Relaxed structures from a DFT study of CH3N(C)CH2C adsorbed on Ni(111)

They can include metastable forms and reference structures, such as a clean host or a free molecule. Learned potentials proposed many of the starting structures, and made any amorphous part.

A slab (C4H5NNi64, net moment 37.1 μB), relaxed in rev-vdW-DF2 with the first 32 atoms held:
74
Lattice="9.8909 0 0 -4.9455 8.5658 0 0 0 22.5" pbc="T T F"
Ni 0 0 6
Ni 2.473 0 6
Ni 4.946 0 6
Ni 7.418 0 6
Ni -1.236 2.141 6
Ni 1.236 2.141 6
Ni 3.709 2.141 6
Ni 6.182 2.141 6
Ni -2.473 4.283 6
Ni 0 4.283 6
Ni 2.473 4.283 6
Ni 4.946 4.283 6
Ni -3.709 6.424 6
Ni -1.236 6.424 6
Ni 1.236 6.424 6
Ni 3.709 6.424 6
Ni 0 1.428 8.019
Ni 2.473 1.428 8.019
Ni 4.946 1.428 8.019
Ni 7.418 1.428 8.019
Ni -1.236 3.569 8.019
Ni 1.236 3.569 8.019
Ni 3.709 3.569 8.019
Ni 6.182 3.569 8.019
Ni -2.473 5.71 8.019
Ni 0 5.71 8.019
Ni 2.473 5.71 8.019
Ni 4.946 5.71 8.019
Ni -3.709 7.852 8.019
Ni -1.236 7.852 8.019
Ni 1.236 7.852 8.019
Ni 3.709 7.852 8.019
Ni 1.244 0.702 10.009
Ni 6.191 0.712 10.033
Ni 8.672 0.717 10.046
Ni 2.476 2.85 10.027
Ni 4.949 2.849 10.029
Ni -0.005 2.858 10.002
Ni 7.422 2.857 10.027
Ni -1.225 4.991 10.05
Ni 3.714 4.994 10.028
Ni 6.192 4.996 10.03
Ni -2.463 7.137 10.045
Ni 0.006 7.132 10.035
Ni 2.48 7.135 10.034
Ni 4.956 7.137 10.03
Ni 3.702 0.703 10.052
Ni 1.232 4.983 10.051
Ni 1.253 2.15 12.04
Ni 3.748 2.145 12.026
Ni 6.186 2.135 12.033
Ni 2.511 4.299 12.024
Ni 4.953 4.278 12.029
Ni 7.403 4.291 12.033
Ni -1.215 6.42 12.044
Ni 1.253 6.422 12.04
Ni 3.72 6.421 12.031
Ni 6.196 6.391 12.03
Ni 0.026 8.556 12.036
Ni 2.483 8.557 12.032
Ni 8.622 2.147 12.086
Ni 4.959 8.529 12.084
Ni 0.007 4.306 12.168
Ni -2.427 8.529 12.158
C 1.309 0.748 13.277
C -0.01 2.836 13.251
N 0.939 1.058 14.531
C 0.217 2.334 14.658
H -0.73 2.174 15.207
H 0.832 3.055 15.233
H -3.273 7.858 15.339
C 1.122 0.179 15.674
H -4.8 8.436 16.081
H 1.696 0.691 16.462

A slab (C4H5NNi64, net moment 36.8 μB), relaxed in rev-vdW-DF2 with the first 32 atoms held:
74
Lattice="9.8909 0 0 -4.9455 8.5658 0 0 0 22.5" pbc="T T F"
Ni 0 0 6
Ni 2.473 0 6
Ni 4.946 0 6
Ni 7.418 0 6
Ni -1.236 2.141 6
Ni 1.236 2.141 6
Ni 3.709 2.141 6
Ni 6.182 2.141 6
Ni -2.473 4.283 6
Ni 0 4.283 6
Ni 2.473 4.283 6
Ni 4.946 4.283 6
Ni -3.709 6.424 6
Ni -1.236 6.424 6
Ni 1.236 6.424 6
Ni 3.709 6.424 6
Ni 0 1.428 8.019
Ni 2.473 1.428 8.019
Ni 4.946 1.428 8.019
Ni 7.418 1.428 8.019
Ni -1.236 3.569 8.019
Ni 1.236 3.569 8.019
Ni 3.709 3.569 8.019
Ni 6.182 3.569 8.019
Ni -2.473 5.71 8.019
Ni 0 5.71 8.019
Ni 2.473 5.71 8.019
Ni 4.946 5.71 8.019
Ni -3.709 7.852 8.019
Ni -1.236 7.852 8.019
Ni 1.236 7.852 8.019
Ni 3.709 7.852 8.019
Ni 1.244 0.712 10.032
Ni 3.706 0.715 10.013
Ni 6.191 0.716 10.026
Ni 8.661 0.714 10.028
Ni 2.482 2.847 10.032
Ni 4.956 2.847 10.036
Ni 0.004 2.854 10.029
Ni 1.242 4.989 10.028
Ni 3.718 4.99 10.033
Ni 6.194 4.991 10.034
Ni -2.46 7.131 10.035
Ni 0.005 7.127 10.028
Ni 2.474 7.138 10.029
Ni 4.956 7.136 10.034
Ni 7.416 2.849 10.054
Ni -1.231 5.002 10.053
Ni 0.006 0 12.029
Ni -1.216 2.136 12.033
Ni 1.251 2.132 12.023
Ni -2.453 4.28 12.043
Ni 0.017 4.274 12.035
Ni 2.482 4.273 12.029
Ni 4.956 4.309 12.033
Ni 1.272 6.397 12.022
Ni 3.716 6.421 12.03
Ni 6.165 6.402 12.038
Ni 2.506 8.551 12.021
Ni 3.728 2.166 12.089
Ni -2.5 8.537 12.096
Ni 0.005 8.551 12.052
Ni 6.22 2.169 12.16
Ni -1.227 6.394 12.174
C 5.017 1.389 13.29
C -1.244 7.855 13.271
N 4.66 1.07 14.544
C -1.005 8.357 14.674
H -0.383 7.639 15.243
H -1.947 8.517 15.231
H 5.415 2.824 15.361
C 4.866 1.934 15.694
H 3.898 2.242 16.122
H 5.452 1.412 16.467

A slab (C4H5NNi64, net moment 37 μB), relaxed in rev-vdW-DF2 with the first 32 atoms held:
74
Lattice="9.8909 0 0 -4.9455 8.5658 0 0 0 22.5" pbc="T T F"
Ni 0 0 6
Ni 2.473 0 6
Ni 4.946 0 6
Ni 7.418 0 6
Ni -1.236 2.141 6
Ni 1.236 2.141 6
Ni 3.709 2.141 6
Ni 6.182 2.141 6
Ni -2.473 4.283 6
Ni 0 4.283 6
Ni 2.473 4.283 6
Ni 4.946 4.283 6
Ni -3.709 6.424 6
Ni -1.236 6.424 6
Ni 1.236 6.424 6
Ni 3.709 6.424 6
Ni 0 1.428 8.019
Ni 2.473 1.428 8.019
Ni 4.946 1.428 8.019
Ni 7.418 1.428 8.019
Ni -1.236 3.569 8.019
Ni 1.236 3.569 8.019
Ni 3.709 3.569 8.019
Ni 6.182 3.569 8.019
Ni -2.473 5.71 8.019
Ni 0 5.71 8.019
Ni 2.473 5.71 8.019
Ni 4.946 5.71 8.019
Ni -3.709 7.852 8.019
Ni -1.236 7.852 8.019
Ni 1.236 7.852 8.019
Ni 3.709 7.852 8.019
Ni 3.715 0.693 9.994
Ni 8.661 0.709 10.035
Ni 0.004 2.856 10.023
Ni 2.463 2.864 10.004
Ni 4.967 2.863 10.005
Ni 7.425 2.855 10.025
Ni -1.231 5 10.033
Ni -2.468 7.136 10.045
Ni 0.006 7.136 10.043
Ni 2.477 7.134 10.036
Ni 4.954 7.133 10.037
Ni 1.261 0.706 10.052
Ni 6.17 0.704 10.051
Ni 1.251 4.994 10.053
Ni 3.714 4.989 10.051
Ni 6.179 4.993 10.054
Ni 3.719 2.156 11.946
Ni 0.011 0 12.037
Ni -1.228 2.142 12.03
Ni 1.193 2.149 12.013
Ni 6.242 2.145 12.013
Ni -2.469 4.282 12.035
Ni 0.009 4.284 12.033
Ni -3.701 6.425 12.046
Ni -1.228 6.396 12.036
Ni 1.244 6.426 12.041
Ni 3.717 6.458 12.04
Ni 2.481 8.564 12.035
Ni -2.46 8.56 12.149
Ni 0.007 8.556 12.149
Ni 2.48 4.295 12.172
Ni 4.955 4.293 12.174
C 3.724 0.877 13.275
C 3.715 3.449 13.267
N 3.724 1.372 14.526
C 3.717 2.842 14.651
H 2.82 3.154 15.221
H 4.609 3.163 15.224
H -1.236 8.056 15.405
C 3.723 0.54 15.719
H 2.832 0.749 16.332
H 4.627 0.73 16.32
